Relaxed structures from a DFT study of a free-standing (100) film of 3 cation layers cut from β (C2/m) Ga2O3; indexed on a 12.2 × 3.0 × 5.8 Å cell, bare

They can include metastable forms, forms that only their symmetry keeps from distorting, and reference structures, such as a clean host or a free molecule. Many lattices were held, and may come from another functional. Learned potentials proposed many of the starting structures, and made any amorphous part.

A film (6 Ga and 9 O atoms), relaxed in r2SCAN+rVV10:
15
Lattice="3.0421 0 0 0 5.8131 0 0 0 22" pbc="T T F"
O 1.515 4.004 6.985
Ga 3.036 4.326 7.826
O 3.038 0.269 8.616
Ga 1.517 1.425 8.933
O 3.038 2.756 9.078
O 1.517 1.555 10.9
O 1.518 4.189 10.977
Ga 3.039 2.995 11.061
Ga 1.518 5.785 11.864
O 3.039 0.007 12.874
O 3.039 2.871 13.034
Ga 1.518 2.884 14.106
Ga 3.039 5.799 14.765
O 1.518 1.244 15.015
O 1.518 4.535 14.995
